Relaxed structures from a DFT study of CF2 adsorbed on bare Cu2O(111)

They can include metastable forms and reference structures, such as a clean host or a free molecule. Learned potentials proposed many of the starting structures, and made any amorphous part.

A slab (CCu64F2O32), relaxed in r2SCAN+rVV10 with the first 48 atoms held:
99
Lattice="11.9648 0 0 -5.9824 10.3618 0 0 0 26" pbc="T T F"
O 3.5 1.739 5
O 9.482 1.739 5
O 0.509 6.92 5
O 6.491 6.92 5
Cu -1.04 2.603 5.627
Cu 4.942 2.603 5.627
Cu -4.031 7.784 5.627
Cu 1.951 7.784 5.627
Cu 3.378 0.077 5.687
Cu 9.361 0.077 5.687
Cu 2.124 2.662 5.716
Cu 8.107 2.662 5.716
Cu 0.387 5.258 5.687
Cu 6.369 5.258 5.687
Cu -0.867 7.843 5.716
Cu 5.116 7.843 5.716
O 0.505 3.472 6.111
O 6.487 3.472 6.111
O -2.486 8.653 6.111
O 3.496 8.653 6.111
Cu -2.011 4.684 6.224
Cu 3.971 4.684 6.224
Cu -5.002 9.865 6.224
Cu 0.98 9.865 6.224
O -0.15 0.395 7.472
O 5.833 0.395 7.472
O -3.141 5.576 7.472
O 2.841 5.576 7.472
Cu 0.05 3.676 7.914
Cu 6.032 3.676 7.914
Cu -2.941 8.857 7.914
Cu 3.041 8.857 7.914
Cu 1.334 1.229 8.211
Cu 4.325 1.218 8.158
Cu 7.316 1.229 8.211
Cu 10.307 1.218 8.158
Cu -1.658 6.41 8.211
Cu 1.334 6.399 8.158
Cu 4.325 6.41 8.211
Cu 7.316 6.399 8.158
Cu 2.772 3.872 8.253
Cu 8.754 3.872 8.253
Cu -0.219 9.053 8.253
Cu 5.763 9.053 8.253
O 2.842 2.11 8.836
O 8.824 2.11 8.836
O -0.149 7.291 8.836
O 5.833 7.291 8.836
O -0.179 3.731 9.746
O 5.695 3.873 9.735
O -3.254 8.917 9.741
O 2.698 9.069 9.734
Cu 1.28 4.743 10.296
Cu 7.281 4.661 10.305
Cu -1.764 9.904 10.261
Cu -0.198 2.018 10.438
Cu -1.676 4.549 10.442
Cu 4.223 4.782 10.392
Cu -3.178 7.183 10.39
Cu -4.736 9.765 10.442
Cu 4.224 9.877 10.417
Cu 1.218 9.982 10.387
Cu 5.677 2.164 10.45
Cu 2.715 7.369 10.466
Cu 2.803 1.829 10.663
Cu 8.66 2.131 10.663
Cu -0.225 6.995 10.659
Cu 5.602 7.25 10.663
O 8.813 5.453 11.046
O 11.743 0.298 11.125
O 5.673 0.426 11.057
O 2.732 5.638 11.083
Cu 2.453 4.349 12.448
Cu -0.651 9.522 12.428
O 2.852 1.405 12.48
O 8.49 2.193 12.5
O -0.219 6.601 12.483
O 5.387 7.237 12.507
Cu 7.795 5.403 12.64
Cu 8.365 0.369 12.747
Cu 10.233 2.681 12.845
Cu 1.075 7.862 12.837
Cu 4.148 2.655 12.89
Cu 6.93 3.091 12.892
Cu -0.041 4.808 12.893
Cu 5.399 5.442 12.949
Cu 7.129 7.76 12.872
Cu 3.87 8.243 12.873
Cu -3.118 9.968 12.882
Cu 5.426 10.341 12.914
Cu 1.323 2.304 12.976
Cu -1.772 7.479 12.953
O 2.322 9.033 13.368
O -3.255 8.295 13.549
O -0.143 3.139 13.573
O 5.395 3.756 13.575
C 5.003 9.675 14.553
F 5.666 8.761 15.231
F 4.08 10.136 15.35

A slab (CCu64F2O32), relaxed in r2SCAN+rVV10 with the first 48 atoms held:
99
Lattice="11.9648 0 0 -5.9824 10.3618 0 0 0 26" pbc="T T F"
O 3.5 1.739 5
O 9.482 1.739 5
O 0.509 6.92 5
O 6.491 6.92 5
Cu -1.04 2.603 5.627
Cu 4.942 2.603 5.627
Cu -4.031 7.784 5.627
Cu 1.951 7.784 5.627
Cu 3.378 0.077 5.687
Cu 9.361 0.077 5.687
Cu 2.124 2.662 5.716
Cu 8.107 2.662 5.716
Cu 0.387 5.258 5.687
Cu 6.369 5.258 5.687
Cu -0.867 7.843 5.716
Cu 5.116 7.843 5.716
O 0.505 3.472 6.111
O 6.487 3.472 6.111
O -2.486 8.653 6.111
O 3.496 8.653 6.111
Cu -2.011 4.684 6.224
Cu 3.971 4.684 6.224
Cu -5.002 9.865 6.224
Cu 0.98 9.865 6.224
O -0.15 0.395 7.472
O 5.833 0.395 7.472
O -3.141 5.576 7.472
O 2.841 5.576 7.472
Cu 0.05 3.676 7.914
Cu 6.032 3.676 7.914
Cu -2.941 8.857 7.914
Cu 3.041 8.857 7.914
Cu 1.334 1.229 8.211
Cu 4.325 1.218 8.158
Cu 7.316 1.229 8.211
Cu 10.307 1.218 8.158
Cu -1.658 6.41 8.211
Cu 1.334 6.399 8.158
Cu 4.325 6.41 8.211
Cu 7.316 6.399 8.158
Cu 2.772 3.872 8.253
Cu 8.754 3.872 8.253
Cu -0.219 9.053 8.253
Cu 5.763 9.053 8.253
O 2.842 2.11 8.836
O 8.824 2.11 8.836
O -0.149 7.291 8.836
O 5.833 7.291 8.836
O 5.664 3.699 9.74
O 2.748 8.898 9.745
O -0.184 3.838 9.751
O -3.239 9.04 9.75
Cu 7.171 4.638 10.284
Cu -1.74 4.669 10.302
Cu -4.757 9.947 10.328
Cu 1.274 9.862 10.335
Cu -0.234 2.114 10.413
Cu 1.348 4.709 10.356
Cu 2.765 7.179 10.434
Cu -3.208 7.293 10.389
Cu -1.724 9.85 10.446
Cu 4.222 9.815 10.384
Cu 5.717 1.995 10.504
Cu 4.231 4.598 10.505
Cu 6.03 7.094 10.646
Cu 8.658 1.87 10.656
Cu 2.723 2.009 10.658
Cu -0.411 7.033 10.653
O 8.695 5.517 10.905
O 11.644 0.388 11.049
O 5.769 0.266 11.181
O 2.798 5.516 11.221
Cu 8.658 4.326 12.386
O -0.839 6.432 12.37
Cu 0.115 9.178 12.38
O 8.501 1.455 12.46
O 2.576 1.937 12.492
O 6.319 6.847 12.455
Cu 6.211 9.895 12.64
Cu 2.632 10.014 12.722
Cu 4.158 2.819 12.818
Cu 1.878 4.835 12.79
Cu 7.083 2.532 12.904
Cu 6.113 5.066 12.858
Cu 4.809 7.757 12.9
Cu 2.663 0.175 13.011
Cu -0.664 4.717 13.024
Cu -1.867 7.83 12.972
Cu 9.968 2.371 13.065
Cu 0.968 2.582 13.073
Cu -4.396 7.996 13.114
Cu 0.69 7.017 13.201
O 3.114 8.334 13.304
O 5.682 3.458 13.525
O -0.563 3.111 13.845
O -3.027 8.946 13.784
C 2.285 7.538 14.042
F 3.062 6.35 14.31
F 2.128 8.085 15.282

A slab (CCu64F2O32), relaxed in r2SCAN+rVV10 with the first 48 atoms held:
99
Lattice="11.9648 0 0 -5.9824 10.3618 0 0 0 26" pbc="T T F"
O 3.5 1.739 5
O 9.482 1.739 5
O 0.509 6.92 5
O 6.491 6.92 5
Cu -1.04 2.603 5.627
Cu 4.942 2.603 5.627
Cu -4.031 7.784 5.627
Cu 1.951 7.784 5.627
Cu 3.378 0.077 5.687
Cu 9.361 0.077 5.687
Cu 2.124 2.662 5.716
Cu 8.107 2.662 5.716
Cu 0.387 5.258 5.687
Cu 6.369 5.258 5.687
Cu -0.867 7.843 5.716
Cu 5.116 7.843 5.716
O 0.505 3.472 6.111
O 6.487 3.472 6.111
O -2.486 8.653 6.111
O 3.496 8.653 6.111
Cu -2.011 4.684 6.224
Cu 3.971 4.684 6.224
Cu -5.002 9.865 6.224
Cu 0.98 9.865 6.224
O -0.15 0.395 7.472
O 5.833 0.395 7.472
O -3.141 5.576 7.472
O 2.841 5.576 7.472
Cu 0.05 3.676 7.914
Cu 6.032 3.676 7.914
Cu -2.941 8.857 7.914
Cu 3.041 8.857 7.914
Cu 1.334 1.229 8.211
Cu 4.325 1.218 8.158
Cu 7.316 1.229 8.211
Cu 10.307 1.218 8.158
Cu -1.658 6.41 8.211
Cu 1.334 6.399 8.158
Cu 4.325 6.41 8.211
Cu 7.316 6.399 8.158
Cu 2.772 3.872 8.253
Cu 8.754 3.872 8.253
Cu -0.219 9.053 8.253
Cu 5.763 9.053 8.253
O 2.842 2.11 8.836
O 8.824 2.11 8.836
O -0.149 7.291 8.836
O 5.833 7.291 8.836
O -0.248 3.76 9.735
O 5.719 3.78 9.744
O 2.71 8.948 9.729
O -3.199 8.99 9.744
Cu -1.711 4.718 10.334
Cu 7.237 4.697 10.308
Cu 1.222 9.912 10.281
Cu 4.247 9.857 10.252
Cu -0.237 2.037 10.431
Cu 1.252 4.595 10.439
Cu 4.227 4.656 10.4
Cu 2.735 7.227 10.416
Cu -3.189 7.261 10.424
Cu -4.688 9.868 10.412
Cu -1.717 9.869 10.446
Cu 5.756 2.074 10.472
Cu 8.781 1.739 10.656
Cu 2.82 1.989 10.666
Cu 5.857 7.04 10.672
Cu -0.206 7.066 10.669
O 8.741 5.524 11.044
O 11.716 0.301 11.061
O 2.732 5.505 11.112
O 5.755 0.362 11.159
Cu 8.729 4.059 12.269
O 8.785 1.073 12.42
Cu 5.427 9.314 12.352
O 2.786 1.916 12.503
O 5.974 6.603 12.488
O -0.285 6.732 12.5
Cu 0.25 9.429 12.472
Cu 2.783 0.09 12.745
Cu 1.092 2.641 12.727
Cu -0.431 4.924 12.823
Cu 7.362 7.785 12.784
Cu -1.722 7.855 12.783
Cu 7.387 2.156 12.94
Cu 10.155 2.219 12.877
Cu 6.216 4.808 12.858
Cu 2.907 4.887 12.854
Cu 4.396 2.705 13.004
Cu 2.838 9.663 12.957
Cu 4.376 7.316 13.053
Cu 1.334 7.393 13.055
O -3.186 8.753 13.33
O -0.458 3.237 13.441
O 6.053 3.158 13.585
O 2.873 8.029 13.738
C 3.376 4.074 14.438
F 2.639 3.23 15.144
F 4.278 4.557 15.266

A slab (CCu64F2O32), relaxed in r2SCAN+rVV10 with the first 48 atoms held:
99
Lattice="11.9648 0 0 -5.9824 10.3618 0 0 0 26" pbc="T T F"
O 3.5 1.739 5
O 9.482 1.739 5
O 0.509 6.92 5
O 6.491 6.92 5
Cu -1.04 2.603 5.627
Cu 4.942 2.603 5.627
Cu -4.031 7.784 5.627
Cu 1.951 7.784 5.627
Cu 3.378 0.077 5.687
Cu 9.361 0.077 5.687
Cu 2.124 2.662 5.716
Cu 8.107 2.662 5.716
Cu 0.387 5.258 5.687
Cu 6.369 5.258 5.687
Cu -0.867 7.843 5.716
Cu 5.116 7.843 5.716
O 0.505 3.472 6.111
O 6.487 3.472 6.111
O -2.486 8.653 6.111
O 3.496 8.653 6.111
Cu -2.011 4.684 6.224
Cu 3.971 4.684 6.224
Cu -5.002 9.865 6.224
Cu 0.98 9.865 6.224
O -0.15 0.395 7.472
O 5.833 0.395 7.472
O -3.141 5.576 7.472
O 2.841 5.576 7.472
Cu 0.05 3.676 7.914
Cu 6.032 3.676 7.914
Cu -2.941 8.857 7.914
Cu 3.041 8.857 7.914
Cu 1.334 1.229 8.211
Cu 4.325 1.218 8.158
Cu 7.316 1.229 8.211
Cu 10.307 1.218 8.158
Cu -1.658 6.41 8.211
Cu 1.334 6.399 8.158
Cu 4.325 6.41 8.211
Cu 7.316 6.399 8.158
Cu 2.772 3.872 8.253
Cu 8.754 3.872 8.253
Cu -0.219 9.053 8.253
Cu 5.763 9.053 8.253
O 2.842 2.11 8.836
O 8.824 2.11 8.836
O -0.149 7.291 8.836
O 5.833 7.291 8.836
O -0.237 3.774 9.736
O 5.699 3.809 9.733
O -3.246 8.942 9.734
O 2.762 8.966 9.749
Cu -1.748 4.699 10.275
Cu 1.284 4.713 10.263
Cu -1.761 9.884 10.321
Cu 1.26 9.897 10.318
Cu -0.22 2.052 10.418
Cu 5.725 2.083 10.419
Cu 4.235 4.7 10.447
Cu 7.2 4.677 10.4
Cu -3.219 7.221 10.434
Cu -4.724 9.795 10.449
Cu 4.272 9.829 10.395
Cu 2.759 7.259 10.475
Cu 2.782 1.892 10.668
Cu 8.687 1.858 10.668
Cu -0.234 6.923 10.655
Cu 5.735 7.175 10.664
O 5.726 0.346 11.038
O 11.74 0.332 11.116
O 2.73 5.541 11.14
O 8.724 5.49 11.077
Cu -0.222 9.251 12.271
Cu 9.05 4.15 12.375
O -0.289 6.266 12.421
O 8.509 1.426 12.481
O 2.798 1.575 12.504
Cu 2.257 4.269 12.472
O 5.702 7.109 12.502
Cu 5.711 5.283 12.744
Cu 7.396 7.837 12.729
Cu 7.124 2.609 12.776
Cu 4.241 2.694 12.785
Cu -3.042 10.126 12.815
Cu -1.662 7.414 12.864
Cu 2.277 9.996 12.865
Cu 5.586 10.08 12.86
Cu -0.326 4.496 12.965
Cu 1.107 7.346 12.953
Cu 4.091 7.894 13.005
Cu 10.102 2.146 13.059
Cu 1.178 2.232 13.057
O 5.712 3.583 13.326
O -3.013 8.436 13.424
O 2.44 8.348 13.599
O -0.362 2.861 13.745
C 5.115 9.267 14.442
F 5.853 8.423 15.146
F 4.215 9.75 15.271

A slab (CCu64F2O32), relaxed in r2SCAN+rVV10 with the first 48 atoms held:
99
Lattice="11.9648 0 0 -5.9824 10.3618 0 0 0 26" pbc="T T F"
O 3.5 1.739 5
O 9.482 1.739 5
O 0.509 6.92 5
O 6.491 6.92 5
Cu -1.04 2.603 5.627
Cu 4.942 2.603 5.627
Cu -4.031 7.784 5.627
Cu 1.951 7.784 5.627
Cu 3.378 0.077 5.687
Cu 9.361 0.077 5.687
Cu 2.124 2.662 5.716
Cu 8.107 2.662 5.716
Cu 0.387 5.258 5.687
Cu 6.369 5.258 5.687
Cu -0.867 7.843 5.716
Cu 5.116 7.843 5.716
O 0.505 3.472 6.111
O 6.487 3.472 6.111
O -2.486 8.653 6.111
O 3.496 8.653 6.111
Cu -2.011 4.684 6.224
Cu 3.971 4.684 6.224
Cu -5.002 9.865 6.224
Cu 0.98 9.865 6.224
O -0.15 0.395 7.472
O 5.833 0.395 7.472
O -3.141 5.576 7.472
O 2.841 5.576 7.472
Cu 0.05 3.676 7.914
Cu 6.032 3.676 7.914
Cu -2.941 8.857 7.914
Cu 3.041 8.857 7.914
Cu 1.334 1.229 8.211
Cu 4.325 1.218 8.158
Cu 7.316 1.229 8.211
Cu 10.307 1.218 8.158
Cu -1.658 6.41 8.211
Cu 1.334 6.399 8.158
Cu 4.325 6.41 8.211
Cu 7.316 6.399 8.158
Cu 2.772 3.872 8.253
Cu 8.754 3.872 8.253
Cu -0.219 9.053 8.253
Cu 5.763 9.053 8.253
O 2.842 2.11 8.836
O 8.824 2.11 8.836
O -0.149 7.291 8.836
O 5.833 7.291 8.836
O -0.306 3.705 9.733
O 5.787 3.9 9.733
O 2.743 8.923 9.749
O -3.247 8.951 9.748
Cu 5.751 2.155 10.347
Cu 4.228 4.75 10.267
Cu 7.323 4.793 10.29
Cu -4.762 9.826 10.346
Cu 1.266 9.893 10.294
Cu -0.26 1.973 10.437
Cu 1.178 4.633 10.358
Cu 2.746 7.194 10.439
Cu -1.732 9.807 10.394
Cu 4.256 9.757 10.422
Cu -1.729 4.64 10.485
Cu -3.21 7.269 10.511
Cu 2.752 1.786 10.66
Cu 8.8 1.912 10.666
Cu -0.16 7.088 10.662
Cu 5.667 7.072 10.693
O 5.73 0.409 10.941
O 11.707 0.252 11.12
O 2.689 5.455 11.062
O -3.18 5.562 11.195
Cu 2.991 3.987 12.246
O 2.663 1.216 12.434
O 5.372 6.207 12.356
Cu 5.886 9.1 12.403
O 8.799 1.633 12.504
Cu 8.17 4.34 12.54
O -0.206 6.971 12.502
Cu -1.55 8.306 12.523
Cu 0.28 10.087 12.643
Cu -0.127 5.141 12.714
Cu 1.249 2.365 12.789
Cu 10.293 2.683 12.771
Cu 4.116 7.472 12.845
Cu 5.563 4.45 12.938
Cu 1.328 7.868 12.942
Cu 2.771 10.205 12.938
Cu 4.18 2.055 13.023
Cu 7.169 2.234 13.074
Cu 6.916 6.834 13.098
Cu -3.233 9.797 13.136
O -0.117 3.433 13.286
O 2.868 8.534 13.59
O 5.626 2.831 13.757
F -5.058 9.904 13.839
C -2.818 8.19 14.046
O -3.578 7.208 14.136
F -2.113 8.402 15.192

A slab (CCu64F2O32), relaxed in r2SCAN+rVV10 with the first 48 atoms held:
99
Lattice="11.9648 0 0 -5.9824 10.3618 0 0 0 26" pbc="T T F"
O 3.5 1.739 5
O 9.482 1.739 5
O 0.509 6.92 5
O 6.491 6.92 5
Cu -1.04 2.603 5.627
Cu 4.942 2.603 5.627
Cu -4.031 7.784 5.627
Cu 1.951 7.784 5.627
Cu 3.378 0.077 5.687
Cu 9.361 0.077 5.687
Cu 2.124 2.662 5.716
Cu 8.107 2.662 5.716
Cu 0.387 5.258 5.687
Cu 6.369 5.258 5.687
Cu -0.867 7.843 5.716
Cu 5.116 7.843 5.716
O 0.505 3.472 6.111
O 6.487 3.472 6.111
O -2.486 8.653 6.111
O 3.496 8.653 6.111
Cu -2.011 4.684 6.224
Cu 3.971 4.684 6.224
Cu -5.002 9.865 6.224
Cu 0.98 9.865 6.224
O -0.15 0.395 7.472
O 5.833 0.395 7.472
O -3.141 5.576 7.472
O 2.841 5.576 7.472
Cu 0.05 3.676 7.914
Cu 6.032 3.676 7.914
Cu -2.941 8.857 7.914
Cu 3.041 8.857 7.914
Cu 1.334 1.229 8.211
Cu 4.325 1.218 8.158
Cu 7.316 1.229 8.211
Cu 10.307 1.218 8.158
Cu -1.658 6.41 8.211
Cu 1.334 6.399 8.158
Cu 4.325 6.41 8.211
Cu 7.316 6.399 8.158
Cu 2.772 3.872 8.253
Cu 8.754 3.872 8.253
Cu -0.219 9.053 8.253
Cu 5.763 9.053 8.253
O 2.842 2.11 8.836
O 8.824 2.11 8.836
O -0.149 7.291 8.836
O 5.833 7.291 8.836
O 5.775 3.929 9.732
O -3.275 8.953 9.739
O 2.744 8.988 9.742
O -0.263 3.727 9.755
Cu 7.327 4.817 10.241
Cu -0.301 1.976 10.345
Cu -1.781 9.893 10.336
Cu 1.23 9.884 10.312
Cu 5.805 2.2 10.41
Cu 1.214 4.631 10.412
Cu 4.263 4.742 10.446
Cu 2.727 7.278 10.436
Cu -1.72 4.585 10.499
Cu -3.229 7.248 10.497
Cu -4.749 9.809 10.477
Cu 4.248 9.806 10.455
Cu 8.723 1.758 10.631
Cu -0.314 7.077 10.647
Cu 3.015 2.096 10.676
Cu 5.645 7.331 10.659
O 5.723 0.434 10.93
O 2.691 5.539 11.053
O 11.705 0.302 11.183
O -3.151 5.515 11.191
O 8.612 1.346 12.429
O 3.287 2.073 12.501
O -0.524 6.771 12.452
O 5.474 7.401 12.49
Cu -0.204 9.717 12.494
Cu 7.86 4.774 12.611
Cu 0.085 1.261 12.733
Cu 7.142 8.176 12.727
Cu 3.066 0.249 12.762
Cu 4.798 3.103 12.792
Cu 2.75 5.085 12.828
Cu 5.585 5.592 12.842
Cu -1.907 7.951 12.802
Cu 7.233 2.487 12.852
Cu -0.573 5.012 12.929
Cu 9.828 2.613 13.014
Cu 0.915 7.661 13.14
Cu 3.802 7.874 13.052
Cu 2.302 10.009 13.051
O -3.307 8.944 13.329
Cu 1.765 2.621 13.53
O 6.303 3.977 13.459
O 2.32 8.429 13.916
O -0.826 3.534 14.03
C 0.008 2.531 14.183
F 2.545 4.187 14.421
F -0.146 1.991 15.409

A slab (CCu64F2O32), relaxed in r2SCAN+rVV10 with the first 48 atoms held:
99
Lattice="11.9648 0 0 -5.9824 10.3618 0 0 0 26" pbc="T T F"
O 3.5 1.739 5
O 9.482 1.739 5
O 0.509 6.92 5
O 6.491 6.92 5
Cu -1.04 2.603 5.627
Cu 4.942 2.603 5.627
Cu -4.031 7.784 5.627
Cu 1.951 7.784 5.627
Cu 3.378 0.077 5.687
Cu 9.361 0.077 5.687
Cu 2.124 2.662 5.716
Cu 8.107 2.662 5.716
Cu 0.387 5.258 5.687
Cu 6.369 5.258 5.687
Cu -0.867 7.843 5.716
Cu 5.116 7.843 5.716
O 0.505 3.472 6.111
O 6.487 3.472 6.111
O -2.486 8.653 6.111
O 3.496 8.653 6.111
Cu -2.011 4.684 6.224
Cu 3.971 4.684 6.224
Cu -5.002 9.865 6.224
Cu 0.98 9.865 6.224
O -0.15 0.395 7.472
O 5.833 0.395 7.472
O -3.141 5.576 7.472
O 2.841 5.576 7.472
Cu 0.05 3.676 7.914
Cu 6.032 3.676 7.914
Cu -2.941 8.857 7.914
Cu 3.041 8.857 7.914
Cu 1.334 1.229 8.211
Cu 4.325 1.218 8.158
Cu 7.316 1.229 8.211
Cu 10.307 1.218 8.158
Cu -1.658 6.41 8.211
Cu 1.334 6.399 8.158
Cu 4.325 6.41 8.211
Cu 7.316 6.399 8.158
Cu 2.772 3.872 8.253
Cu 8.754 3.872 8.253
Cu -0.219 9.053 8.253
Cu 5.763 9.053 8.253
O 2.842 2.11 8.836
O 8.824 2.11 8.836
O -0.149 7.291 8.836
O 5.833 7.291 8.836
O -0.208 3.731 9.749
O 5.715 3.884 9.725
O -3.243 9.006 9.744
O 2.695 9.031 9.72
Cu -0.158 1.93 10.235
Cu 1.289 4.67 10.327
Cu -1.747 9.946 10.316
Cu 5.744 2.183 10.446
Cu -1.703 4.617 10.378
Cu 7.242 4.696 10.381
Cu 4.245 4.763 10.404
Cu -3.202 7.269 10.378
Cu 2.735 7.325 10.435
Cu 1.247 9.984 10.357
Cu -4.719 9.838 10.499
Cu 4.212 9.803 10.456
Cu 2.822 1.909 10.681
Cu 8.811 2.063 10.68
Cu -0.152 6.956 10.662
Cu 5.783 7.337 10.669
O 5.723 0.452 11.043
O -3.187 5.524 11.003
O 2.742 5.598 11.062
O 11.692 0.269 11.153
Cu -0.354 9.495 12.384
Cu -0.688 1.44 12.546
O 2.913 1.668 12.535
O 8.81 2.021 12.53
O -0.111 6.487 12.483
O 5.782 7.368 12.514
Cu 2.472 4.528 12.586
Cu 7.199 2.931 12.711
Cu 4.102 8.13 12.693
Cu 8.615 0.193 12.757
Cu 4.299 2.856 12.796
Cu 5.816 5.547 12.762
Cu 1.236 7.722 12.812
Cu -0.041 4.672 12.899
Cu 8.545 5.566 12.88
Cu -4.455 7.874 12.89
Cu -2.885 10.211 12.86
Cu -1.564 7.526 12.962
Cu 1.37 2.496 13.138
O 5.731 3.828 13.277
O 2.551 8.834 13.313
Cu 9.674 3.566 13.471
O -0.378 2.979 13.598
O -2.92 8.544 13.555
C 9.043 5.023 14.604
F -2.006 5.715 15.289
F 8.168 4.586 15.505

A slab (CCu64F2O32), relaxed in r2SCAN+rVV10 with the first 48 atoms held:
99
Lattice="11.9648 0 0 -5.9824 10.3618 0 0 0 26" pbc="T T F"
O 3.5 1.739 5
O 9.482 1.739 5
O 0.509 6.92 5
O 6.491 6.92 5
Cu -1.04 2.603 5.627
Cu 4.942 2.603 5.627
Cu -4.031 7.784 5.627
Cu 1.951 7.784 5.627
Cu 3.378 0.077 5.687
Cu 9.361 0.077 5.687
Cu 2.124 2.662 5.716
Cu 8.107 2.662 5.716
Cu 0.387 5.258 5.687
Cu 6.369 5.258 5.687
Cu -0.867 7.843 5.716
Cu 5.116 7.843 5.716
O 0.505 3.472 6.111
O 6.487 3.472 6.111
O -2.486 8.653 6.111
O 3.496 8.653 6.111
Cu -2.011 4.684 6.224
Cu 3.971 4.684 6.224
Cu -5.002 9.865 6.224
Cu 0.98 9.865 6.224
O -0.15 0.395 7.472
O 5.833 0.395 7.472
O -3.141 5.576 7.472
O 2.841 5.576 7.472
Cu 0.05 3.676 7.914
Cu 6.032 3.676 7.914
Cu -2.941 8.857 7.914
Cu 3.041 8.857 7.914
Cu 1.334 1.229 8.211
Cu 4.325 1.218 8.158
Cu 7.316 1.229 8.211
Cu 10.307 1.218 8.158
Cu -1.658 6.41 8.211
Cu 1.334 6.399 8.158
Cu 4.325 6.41 8.211
Cu 7.316 6.399 8.158
Cu 2.772 3.872 8.253
Cu 8.754 3.872 8.253
Cu -0.219 9.053 8.253
Cu 5.763 9.053 8.253
O 2.842 2.11 8.836
O 8.824 2.11 8.836
O -0.149 7.291 8.836
O 5.833 7.291 8.836
O -0.237 3.806 9.746
O 5.616 3.895 9.713
O 2.675 9.153 9.706
O -3.227 8.966 9.75
Cu 7.223 4.668 10.246
Cu 1.245 4.784 10.302
Cu 4.282 9.892 10.279
Cu -0.185 2.07 10.388
Cu 5.62 2.19 10.425
Cu -1.738 4.636 10.447
Cu 4.161 4.826 10.387
Cu -3.174 7.22 10.382
Cu 2.639 7.454 10.426
Cu -1.754 9.878 10.414
Cu 1.185 9.982 10.417
Cu -4.698 9.832 10.466
Cu 2.659 1.976 10.665
Cu 8.538 2.273 10.659
Cu -0.258 7.187 10.665
Cu 5.517 7.434 10.655
O 8.711 5.492 11.046
O 2.687 5.729 11.049
O 11.756 0.35 11.077
O 5.673 0.47 11.105
Cu 10.463 0.788 12.399
Cu 7.413 5.885 12.374
O 2.502 1.88 12.51
O 8.133 2.594 12.459
O -0.329 7.07 12.505
O 5.12 7.716 12.464
Cu 2.103 4.896 12.648
Cu -1.97 7.873 12.746
Cu 6.859 8.204 12.827
Cu 0.957 8.346 12.846
Cu 2.64 0.067 12.906
Cu 5.226 0.37 12.897
Cu 0.951 2.787 12.943
Cu 3.817 3.139 12.867
Cu 9.861 3.092 12.879
Cu 6.582 3.51 12.857
Cu -0.331 5.272 12.899
Cu 5.099 5.934 12.941
Cu 3.646 8.757 12.865
Cu 8.136 0.823 12.964
O -3.466 8.683 13.362
O 5.075 4.241 13.535
O -0.525 3.606 13.569
O 2.152 9.497 13.559
C 4.364 0.335 14.506
F 3.922 1.376 15.188
F -1.665 9.673 15.318

A slab (CCu64F2O32), relaxed in r2SCAN+rVV10 with the first 48 atoms held:
99
Lattice="11.9648 0 0 -5.9824 10.3618 0 0 0 26" pbc="T T F"
O 3.5 1.739 5
O 9.482 1.739 5
O 0.509 6.92 5
O 6.491 6.92 5
Cu -1.04 2.603 5.627
Cu 4.942 2.603 5.627
Cu -4.031 7.784 5.627
Cu 1.951 7.784 5.627
Cu 3.378 0.077 5.687
Cu 9.361 0.077 5.687
Cu 2.124 2.662 5.716
Cu 8.107 2.662 5.716
Cu 0.387 5.258 5.687
Cu 6.369 5.258 5.687
Cu -0.867 7.843 5.716
Cu 5.116 7.843 5.716
O 0.505 3.472 6.111
O 6.487 3.472 6.111
O -2.486 8.653 6.111
O 3.496 8.653 6.111
Cu -2.011 4.684 6.224
Cu 3.971 4.684 6.224
Cu -5.002 9.865 6.224
Cu 0.98 9.865 6.224
O -0.15 0.395 7.472
O 5.833 0.395 7.472
O -3.141 5.576 7.472
O 2.841 5.576 7.472
Cu 0.05 3.676 7.914
Cu 6.032 3.676 7.914
Cu -2.941 8.857 7.914
Cu 3.041 8.857 7.914
Cu 1.334 1.229 8.211
Cu 4.325 1.218 8.158
Cu 7.316 1.229 8.211
Cu 10.307 1.218 8.158
Cu -1.658 6.41 8.211
Cu 1.334 6.399 8.158
Cu 4.325 6.41 8.211
Cu 7.316 6.399 8.158
Cu 2.772 3.872 8.253
Cu 8.754 3.872 8.253
Cu -0.219 9.053 8.253
Cu 5.763 9.053 8.253
O 2.842 2.11 8.836
O 8.824 2.11 8.836
O -0.149 7.291 8.836
O 5.833 7.291 8.836
O -0.172 3.746 9.746
O 5.691 3.868 9.734
O -3.251 8.912 9.741
O 2.694 9.06 9.735
Cu 7.276 4.658 10.303
Cu 1.291 4.752 10.298
Cu -1.763 9.904 10.259
Cu -0.194 2.029 10.425
Cu -1.675 4.553 10.436
Cu 4.225 4.783 10.396
Cu -3.178 7.178 10.39
Cu -4.733 9.767 10.43
Cu 4.221 9.875 10.402
Cu 1.216 9.978 10.387
Cu 5.674 2.159 10.453
Cu 2.717 7.365 10.477
Cu 2.803 1.826 10.663
Cu 8.656 2.126 10.663
Cu -0.222 6.99 10.659
Cu 5.603 7.251 10.665
O 8.81 5.447 11.042
O 11.741 0.305 11.094
O 5.672 0.423 11.063
O 2.741 5.637 11.102
Cu 2.447 4.324 12.443
Cu -0.648 9.495 12.414
O 2.85 1.389 12.478
O 8.485 2.184 12.499
O -0.208 6.578 12.482
O 5.402 7.229 12.51
Cu 7.806 5.384 12.645
Cu 8.354 0.362 12.746
Cu 1.086 7.843 12.83
Cu 4.147 2.64 12.886
Cu 10.231 2.655 12.854
Cu 6.925 3.081 12.893
Cu -0.04 4.784 12.891
Cu 5.408 5.434 12.948
Cu 7.147 7.743 12.875
Cu 3.903 8.262 12.91
Cu -3.117 9.952 12.88
Cu 5.463 10.344 12.893
Cu 1.317 2.278 12.978
Cu -1.759 7.456 12.954
O 2.324 9.022 13.359
O -0.145 3.118 13.577
O 5.388 3.745 13.571
O -3.237 8.28 13.55
C 4.984 9.597 14.491
F 5.667 8.694 15.176
F 4.077 10.072 15.306
